Relaxed structures from a DFT study of gaseous Fe(CO)4(OH2); name: aquatetracarbonyliron

They can include metastable forms and fragments. An ion may have rearranged or come apart. Learned potentials proposed many of the starting structures.

The neutral form of Fe(CO)4(OH2) (4 C, 1 Fe, 2 H and 5 O atoms, singlet), relaxed in ωB97X-D3(BJ):
12
pbc="F F F"
Fe 0.039 -0.126 -0.161
C 1.828 -0.305 0.099
O 2.953 -0.434 0.24
C 0.187 -0.821 -1.783
O 0.282 -1.266 -2.828
C -0.668 1.382 -0.874
O -1.113 2.329 -1.336
C -1.01 -1.516 0.358
O -1.663 -2.402 0.662
O -0.138 0.705 1.791
H -1.056 0.926 1.979
H 0.358 1.527 1.852

The cation of Fe(CO)4(OH2) (4 C, 1 Fe, 2 H and 5 O atoms, charge +1, doublet), relaxed in ωB97X-D3(BJ):
12
pbc="F F F"
Fe 0.115 0.059 -0.203
C 1.74 -0.74 0.352
O 2.699 -1.235 0.662
C 0.539 -0.421 -1.935
O 0.792 -0.72 -2.99
C -1.366 1.015 -0.895
O -2.249 1.559 -1.326
C -0.96 -1.477 0.316
O -1.577 -2.371 0.602
O 0.129 1.273 1.469
H -0.564 1.895 1.713
H 0.703 1.164 2.234

The anion of Fe(CO)4(OH2) (4 C, 1 Fe, 2 H and 5 O atoms, charge -1, doublet), relaxed in ωB97X-D3(BJ):
12
pbc="F F F"
Fe -0.377 0.43 -1.043
C 0.958 1.004 -2.082
O 1.857 1.332 -2.731
C -1.761 -0.379 -1.832
O -2.638 -0.954 -2.319
C -0.657 1.27 0.49
O -0.785 1.734 1.549
C 0.414 -0.979 -0.349
O 0.935 -1.889 0.15
O 0.798 -0.608 3.093
H 0.318 0.169 2.782
H 0.937 -1.128 2.292
